Relaxed structures from a DFT study of the reaction O-Hf(NEtMe)3* + H → O-Hf(NEtMe)2(NMeCHMe)* + H2 (hydrogen abstraction by a radical; following O-H* + Hf(NEtMe)4 → O-Hf(NEtMe)3* + HNEtMe; the grafted Hf is bonded to one O and one OH of the surface) on α-cristobalite SiO2(101) with 4.9 single silanols per nm²

They can include metastable forms and reference structures, such as a clean host or a free molecule. Learned potentials proposed many of the starting structures, and made any amorphous part.

A slab (C9H38HfN3O64Si32, net moment 1 μB), relaxed in r2SCAN+rVV10 with the first 40 atoms held:
147
Lattice="12.8567 0 0 -2.0524 12.6918 0 0 0 27.5" pbc="T T F"
H 7.08 2.814 6
H 3.353 5.987 6
H -0.375 9.16 6
H 8.755 12.333 6
H 1.73 0.184 6.474
H 10.859 3.357 6.474
H 7.132 6.53 6.474
H 3.405 9.703 6.474
O 5.86 1.102 7.332
O 2.133 4.275 7.332
O 11.262 7.448 7.332
O 7.535 10.621 7.332
Si 6.589 2.542 7.355
Si 2.862 5.715 7.355
Si -0.866 8.888 7.355
Si 8.264 12.061 7.355
Si 2.254 0.295 7.843
O 9.267 0.518 7.773
Si 11.383 3.467 7.843
O 5.539 3.691 7.773
Si 7.656 6.64 7.843
O 1.812 6.864 7.773
Si 3.929 9.813 7.843
O 10.941 10.037 7.773
O 0 2.816 7.898
O 9.129 5.989 7.898
O 5.402 9.162 7.898
O 1.675 12.335 7.898
Si 5.232 0.017 8.345
O 2.383 1.84 8.29
Si 1.505 3.19 8.345
O 11.512 5.013 8.29
Si 10.634 6.363 8.345
O 7.785 8.186 8.29
Si 6.907 9.536 8.345
O 4.058 11.358 8.29
O 7.806 2.577 8.414
O 4.078 5.75 8.414
O 0.351 8.923 8.414
O 9.481 12.096 8.414
Si 9.107 1.72 8.852
O 10.407 2.677 8.864
Si 5.378 4.892 8.852
O 6.68 5.849 8.863
Si 1.65 8.063 8.851
O 2.952 9.021 8.863
Si 10.782 11.238 8.853
O -0.776 12.196 8.863
O 5.222 0.68 9.815
O 1.522 3.827 9.825
O 10.653 7.001 9.826
O 6.913 10.185 9.825
O 1.463 7.457 10.336
O 10.594 10.659 10.349
O 8.933 1.141 10.354
O 5.2 4.318 10.352
O 9.195 5.341 11.246
O 5.466 8.513 11.23
O 1.707 11.721 11.224
Si 4.539 0.445 11.257
O 0.065 2.174 11.257
Si 0.853 3.591 11.269
Si 9.981 6.757 11.266
Si 6.255 9.925 11.27
O 3.555 1.662 11.635
O -0.166 4.805 11.592
O 8.959 7.962 11.598
O 5.228 11.117 11.648
Si 9.407 1.358 11.889
Si 5.665 4.538 11.888
Si 1.935 7.701 11.866
Si 11.082 10.862 11.882
O 3.404 7.085 12.135
O -0.31 10.245 12.129
O 10.872 0.75 12.17
O 7.133 3.919 12.155
O 2.063 9.271 12.184
O 5.743 0.459 12.346
O 9.51 2.922 12.266
O 5.796 6.106 12.252
O -1.665 12.429 12.258
Si 12.427 1.121 12.393
O 2 3.621 12.404
Si 8.68 4.301 12.384
O 11.137 6.781 12.399
Si 4.949 7.473 12.37
O 7.418 9.95 12.393
Si 1.242 10.656 12.371
Si -0.387 5.928 12.741
Si 8.744 9.09 12.743
Si 5 12.299 12.72
O 8.34 0.572 12.827
Si 3.331 2.781 12.801
O 4.607 3.782 12.842
O 0.878 6.932 12.825
O 10.015 10.082 12.82
O 5.169 8.163 13.83
O 1.574 11.288 13.794
O -0.186 1.782 13.863
O 8.913 4.976 13.851
H 6.117 1.739 14.245
H 0.73 1.771 14.181
O 3.007 2.126 14.231
H 9.824 4.945 14.176
O -0.726 5.21 14.165
H 6.069 8.127 14.181
O 8.401 8.38 14.169
O 4.616 11.669 14.199
H -0.302 4.365 14.347
H 8.791 7.516 14.341
H 4.992 10.812 14.441
H 2.6 8.663 14.782
H 3.713 1.739 14.86
H -1.061 10.366 15.037
H 1.841 0.022 15.184
C 6.034 1.882 15.32
H 10.496 11.545 15.268
H 5.888 2.957 15.475
Hf 2.452 11.763 15.511
C -1.487 11.087 15.738
H 6.994 1.609 15.78
C 2.499 8.394 15.844
N 4.917 1.113 15.877
H 2.596 7.311 15.908
H 1.473 8.66 16.137
C -0.453 12.15 16.092
N 3.602 10.444 16.613
H 11.025 10.544 16.619
N 0.789 11.615 16.645
H 4.146 3.634 16.709
C 3.517 9.082 16.674
H 1.162 0.183 16.798
H 2.747 2.583 16.926
H 5.631 10.684 17.184
C 4.637 1.582 17.251
C 3.742 2.815 17.308
H 4.216 8.539 17.299
H 4.64 12.143 17.305
C 4.632 11.057 17.443
H 4.161 0.779 17.819
H 5.593 1.797 17.751
H -0.081 10.228 17.999
C 0.627 11.066 17.973
H 3.643 3.167 18.337
H 1.584 10.696 18.346
H 4.46 10.856 18.507
H 0.254 11.826 18.677

A slab (C9H38HfN3O64Si32, net moment 1 μB), relaxed in r2SCAN+rVV10 with the first 40 atoms held:
147
Lattice="12.8567 0 0 -2.0524 12.6918 0 0 0 27.5" pbc="T T F"
H 7.08 2.814 6
H 3.353 5.987 6
H -0.375 9.16 6
H 8.755 12.333 6
H 1.73 0.184 6.474
H 10.859 3.357 6.474
H 7.132 6.53 6.474
H 3.405 9.703 6.474
O 5.86 1.102 7.332
O 2.133 4.275 7.332
O 11.262 7.448 7.332
O 7.535 10.621 7.332
Si 6.589 2.542 7.355
Si 2.862 5.715 7.355
Si -0.866 8.888 7.355
Si 8.264 12.061 7.355
Si 2.254 0.295 7.843
O 9.267 0.518 7.773
Si 11.383 3.467 7.843
O 5.539 3.691 7.773
Si 7.656 6.64 7.843
O 1.812 6.864 7.773
Si 3.929 9.813 7.843
O 10.941 10.037 7.773
O 0 2.816 7.898
O 9.129 5.989 7.898
O 5.402 9.162 7.898
O 1.675 12.335 7.898
Si 5.232 0.017 8.345
O 2.383 1.84 8.29
Si 1.505 3.19 8.345
O 11.512 5.013 8.29
Si 10.634 6.363 8.345
O 7.785 8.186 8.29
Si 6.907 9.536 8.345
O 4.058 11.358 8.29
O 7.806 2.577 8.414
O 4.078 5.75 8.414
O 0.351 8.923 8.414
O 9.481 12.096 8.414
Si 1.651 8.062 8.85
Si 9.106 1.72 8.851
O 10.407 2.676 8.864
Si 5.379 4.892 8.851
O 6.68 5.85 8.863
O 2.952 9.021 8.863
Si 10.781 11.238 8.854
O -0.776 12.195 8.863
O 5.229 0.693 9.809
O 1.525 3.826 9.825
O 10.656 7 9.826
O 6.906 10.184 9.827
O 5.201 4.315 10.349
O 1.472 7.445 10.332
O 8.928 1.142 10.353
O 10.587 10.665 10.353
Si 4.541 0.448 11.247
O 9.189 5.35 11.248
O 1.72 11.719 11.186
O 0.063 2.177 11.256
Si 0.857 3.591 11.27
Si 9.986 6.762 11.268
O 5.474 8.519 11.257
Si 6.261 9.931 11.28
O 3.548 1.655 11.635
O -0.161 4.807 11.587
O 8.974 7.975 11.6
O 5.235 11.122 11.667
Si 9.409 1.362 11.884
Si 5.668 4.533 11.884
Si 1.94 7.696 11.862
Si 11.087 10.867 11.884
O 3.408 7.085 12.15
O -0.301 10.252 12.105
O 10.872 0.748 12.157
O 7.136 3.914 12.151
O 5.8 6.101 12.248
O 2.069 9.27 12.158
O 5.742 0.468 12.34
O 9.518 2.928 12.257
Si 1.253 10.656 12.335
O -1.661 12.434 12.261
Si 12.425 1.123 12.391
O 2.003 3.62 12.404
Si 8.681 4.302 12.382
O 11.14 6.777 12.402
Si 4.954 7.467 12.384
O 7.434 9.963 12.393
Si -0.382 5.925 12.74
Si 8.757 9.099 12.747
Si 5 12.315 12.725
O 8.342 0.585 12.83
Si 3.331 2.776 12.802
O 4.61 3.776 12.836
O 0.88 6.935 12.823
O 10.031 10.087 12.837
O 1.604 11.302 13.746
O -0.199 1.789 13.859
O 8.913 4.972 13.851
O 5.183 8.132 13.856
H 0.685 1.686 14.242
O 3.013 2.127 14.234
H 9.823 4.937 14.177
O -0.713 5.199 14.162
H 6.098 8.126 14.169
O 8.397 8.381 14.166
O 4.602 11.709 14.21
H 6.111 1.822 14.254
H -0.297 4.346 14.328
H 8.791 7.519 14.337
H 5.006 10.884 14.508
H 2.626 8.714 14.73
H -0.48 12.241 14.778
H 3.709 1.733 14.853
C 6.023 1.938 15.332
H 5.805 2.998 15.513
Hf 2.454 11.77 15.47
C 2.269 8.535 15.747
H 7 1.716 15.783
C -0.547 12.056 15.842
H 10.242 12.507 15.828
N 4.962 1.085 15.87
H 2.104 7.462 15.851
H 1.304 9.036 15.87
N 0.633 11.715 16.467
H 4.234 8.493 16.616
N 3.511 10.463 16.622
C -1.835 12.273 16.552
H 3.721 3.35 16.846
C 3.287 9.036 16.756
H 2.601 1.999 17.04
H 10.69 11.397 17.123
H 0.254 0.415 17.269
C 4.672 1.447 17.271
H 5.516 10.45 17.316
C 3.526 2.439 17.416
H 4.712 12.025 17.367
C 4.554 10.95 17.504
H 5.585 1.852 17.728
H 2.948 8.804 17.78
H 4.427 0.548 17.851
C 0.519 11.33 17.867
H -0.165 10.483 17.995
H 1.497 11.029 18.245
H 3.381 2.714 18.463
H 0.149 12.152 18.492
H 4.307 10.784 18.564

A slab (C9H38HfN3O64Si32, net moment 1 μB), relaxed in r2SCAN+rVV10 with the first 40 atoms held:
147
Lattice="12.8567 0 0 -2.0524 12.6918 0 0 0 27.5" pbc="T T F"
H 7.08 2.814 6
H 3.353 5.987 6
H -0.375 9.16 6
H 8.755 12.333 6
H 1.73 0.184 6.474
H 10.859 3.357 6.474
H 7.132 6.53 6.474
H 3.405 9.703 6.474
O 5.86 1.102 7.332
O 2.133 4.275 7.332
O 11.262 7.448 7.332
O 7.535 10.621 7.332
Si 6.589 2.542 7.355
Si 2.862 5.715 7.355
Si -0.866 8.888 7.355
Si 8.264 12.061 7.355
Si 2.254 0.295 7.843
O 9.267 0.518 7.773
Si 11.383 3.467 7.843
O 5.539 3.691 7.773
Si 7.656 6.64 7.843
O 1.812 6.864 7.773
Si 3.929 9.813 7.843
O 10.941 10.037 7.773
O 0 2.816 7.898
O 9.129 5.989 7.898
O 5.402 9.162 7.898
O 1.675 12.335 7.898
Si 5.232 0.017 8.345
O 2.383 1.84 8.29
Si 1.505 3.19 8.345
O 11.512 5.013 8.29
Si 10.634 6.363 8.345
O 7.785 8.186 8.29
Si 6.907 9.536 8.345
O 4.058 11.358 8.29
O 7.806 2.577 8.414
O 4.078 5.75 8.414
O 0.351 8.923 8.414
O 9.481 12.096 8.414
Si 1.651 8.062 8.849
Si 9.105 1.72 8.85
O 10.407 2.674 8.865
Si 5.379 4.893 8.851
O 6.68 5.851 8.862
O 2.951 9.021 8.863
Si 10.781 11.238 8.855
O -0.776 12.195 8.863
O 5.236 0.697 9.807
O 1.522 3.812 9.831
O 10.661 7 9.826
O 6.907 10.184 9.827
O 8.908 1.142 10.349
O 5.206 4.317 10.349
O 1.472 7.438 10.328
O 10.592 10.67 10.356
Si 4.546 0.451 11.243
O 9.211 5.337 11.248
O 1.721 11.723 11.169
O 0.058 2.179 11.287
Si 0.865 3.585 11.284
Si 9.996 6.754 11.27
O 5.484 8.513 11.255
Si 6.267 9.926 11.281
O 3.555 1.658 11.63
O -0.146 4.809 11.597
O 8.977 7.961 11.604
O 5.237 11.11 11.675
Si 9.403 1.349 11.877
Si 5.679 4.533 11.882
Si 1.947 7.694 11.855
Si 11.092 10.866 11.888
O 10.864 0.719 12.113
O 7.148 3.913 12.143
O 3.415 7.081 12.141
O 2.079 9.27 12.138
O -0.292 10.258 12.109
O 5.743 0.461 12.341
O 9.525 2.911 12.261
O 5.811 6.1 12.251
Si 1.266 10.657 12.318
O -1.666 12.43 12.283
Si 12.406 1.112 12.401
O 2.017 3.617 12.412
Si 8.695 4.29 12.38
O 11.15 6.775 12.404
Si 4.96 7.464 12.382
O 7.444 9.956 12.391
Si -0.369 5.928 12.746
Si 8.764 9.089 12.748
Si 4.998 12.305 12.73
O 8.341 0.574 12.831
Si 3.347 2.774 12.805
O 4.625 3.776 12.834
O 0.889 6.943 12.825
O 10.042 10.073 12.838
O 1.637 11.301 13.725
O 8.924 4.962 13.85
O -0.272 1.773 13.877
O 5.178 8.132 13.855
O 3.064 2.119 14.238
H 9.832 4.923 14.18
O -0.694 5.209 14.172
H 6.091 8.123 14.175
O 8.408 8.374 14.17
O 4.596 11.701 14.216
H 6.184 1.836 14.255
H -0.268 4.363 14.346
H 8.787 7.503 14.331
H 0.486 1.488 14.41
H 4.989 10.868 14.502
H -0.453 12.313 14.616
H 2.581 8.729 14.738
H 3.777 1.763 14.856
C 6.097 1.946 15.335
H 10.141 12.109 15.446
H 5.899 3.008 15.523
Hf 2.425 11.822 15.455
C 2.183 8.572 15.743
C -0.603 12.138 15.675
H 7.069 1.702 15.785
H 1.219 9.085 15.82
N 5.024 1.107 15.864
H 2.002 7.503 15.861
H 10.777 10.62 16.136
C 10.897 11.716 16.127
N 0.551 11.835 16.369
N 3.414 10.502 16.646
H 4.113 8.525 16.684
H 3.915 3.436 16.846
C 3.166 9.078 16.784
H 2.699 2.166 17.002
H 10.65 12.068 17.133
C 4.722 1.465 17.262
C 3.646 2.534 17.4
H 5.403 10.443 17.381
H 4.64 12.039 17.406
C 4.451 10.97 17.547
H 4.397 0.575 17.816
H 5.65 1.791 17.752
H 2.788 8.86 17.797
C 0.376 11.506 17.777
H -0.334 10.684 17.919
H 1.331 11.197 18.205
H 0.006 12.367 18.35
H 3.504 2.808 18.448
H 4.178 10.816 18.602

A slab (C9H38HfN3O64Si32, net moment 1 μB), relaxed in r2SCAN+rVV10 with the first 40 atoms held:
147
Lattice="12.8567 0 0 -2.0524 12.6918 0 0 0 27.5" pbc="T T F"
H 7.08 2.814 6
H 3.353 5.987 6
H -0.375 9.16 6
H 8.755 12.333 6
H 1.73 0.184 6.474
H 10.859 3.357 6.474
H 7.132 6.53 6.474
H 3.405 9.703 6.474
O 5.86 1.102 7.332
O 2.133 4.275 7.332
O 11.262 7.448 7.332
O 7.535 10.621 7.332
Si 6.589 2.542 7.355
Si 2.862 5.715 7.355
Si -0.866 8.888 7.355
Si 8.264 12.061 7.355
Si 2.254 0.294 7.843
O 9.266 0.518 7.774
Si 11.383 3.467 7.843
O 5.539 3.691 7.774
Si 7.656 6.64 7.843
O 1.812 6.864 7.774
Si 3.929 9.813 7.843
O 10.942 10.037 7.774
O 0 2.816 7.898
O 9.129 5.989 7.898
O 5.402 9.162 7.898
O 1.675 12.335 7.898
Si 5.232 0.017 8.345
O 2.383 1.84 8.29
Si 1.505 3.19 8.345
O 11.512 5.013 8.29
Si 10.634 6.363 8.345
O 7.785 8.186 8.29
Si 6.907 9.536 8.345
O 4.058 11.358 8.29
O 7.806 2.577 8.414
O 4.078 5.75 8.414
O 0.351 8.923 8.414
O 9.48 12.096 8.414
Si 9.107 1.719 8.852
O 10.407 2.676 8.865
Si 5.378 4.892 8.852
O 6.68 5.849 8.863
Si 1.651 8.063 8.851
O 2.952 9.021 8.863
Si 10.781 11.238 8.853
O -0.776 12.197 8.863
O 5.221 0.68 9.816
O 1.518 3.834 9.822
O 10.654 7.003 9.825
O 6.912 10.187 9.824
O 1.472 7.454 10.336
O 10.597 10.661 10.35
O 8.933 1.142 10.354
O 5.199 4.315 10.351
O 9.197 5.346 11.248
O 5.463 8.521 11.236
O 1.714 11.73 11.243
Si 4.546 0.453 11.264
O 0.071 2.18 11.261
Si 0.849 3.602 11.266
Si 9.98 6.764 11.266
Si 6.251 9.933 11.269
O 3.556 1.67 11.637
O -0.173 4.812 11.591
O 8.958 7.969 11.595
O 5.224 11.126 11.641
Si 9.411 1.359 11.888
Si 5.671 4.54 11.885
Si 1.939 7.703 11.867
Si 11.086 10.865 11.883
O -0.307 10.249 12.132
O 10.877 0.753 12.165
O 7.137 3.921 12.151
O 5.8 6.109 12.241
O 3.407 7.09 12.151
O 2.066 9.274 12.177
O 5.753 0.484 12.349
O 9.513 2.924 12.263
O -1.661 12.433 12.257
Si 12.43 1.124 12.394
O 2.004 3.645 12.392
Si 8.683 4.302 12.384
O 11.135 6.791 12.399
Si 4.954 7.475 12.374
O 7.417 9.959 12.39
Si 1.246 10.657 12.383
Si -0.389 5.936 12.74
Si 8.742 9.098 12.739
Si 5.001 12.305 12.717
O 8.348 0.57 12.828
Si 3.329 2.799 12.787
O 4.613 3.786 12.845
O 0.878 6.936 12.823
O 10.015 10.086 12.82
O 5.195 8.151 13.838
O 1.575 11.272 13.812
O -0.186 1.783 13.865
O 8.913 4.975 13.852
H 0.727 1.772 14.189
O 2.974 2.16 14.223
H 9.822 4.942 14.181
O -0.728 5.219 14.165
H 6.11 8.14 14.152
O 8.389 8.386 14.163
O 4.609 11.679 14.192
H 8.79 7.529 14.344
H -0.298 4.379 14.354
H 4.971 10.828 14.471
H 6.448 1.385 14.597
H 2.661 8.624 14.722
H 3.66 1.719 14.792
H -1.056 10.317 15.034
H -0.186 12.652 15.242
H 5.787 2.854 15.276
H 10.51 11.496 15.306
C 6.044 1.816 15.506
Hf 2.461 11.691 15.548
C 2.399 8.406 15.76
C -1.473 11.021 15.757
H 2.299 7.324 15.853
N 4.877 1.057 15.973
H 1.424 8.855 15.974
C -0.431 12.066 16.137
H 6.84 1.828 16.261
H 4.423 8.428 16.48
H 3.946 3.721 16.607
N 3.64 10.373 16.555
H 11.043 10.456 16.626
C 3.471 8.938 16.694
N 0.805 11.508 16.676
H 1.192 0.087 16.859
C 4.265 1.636 17.099
H 5.694 10.445 17.092
H 4.817 11.975 17.255
C 4.367 3.089 17.407
C 4.725 10.89 17.368
H 3.431 1.076 17.499
H 5.394 3.431 17.563
H 3.217 8.69 17.738
H -0.035 10.069 17.997
C 0.646 10.93 17.993
H 3.807 3.305 18.316
H 1.612 10.593 18.37
H 4.567 10.686 18.437
H 0.243 11.667 18.704
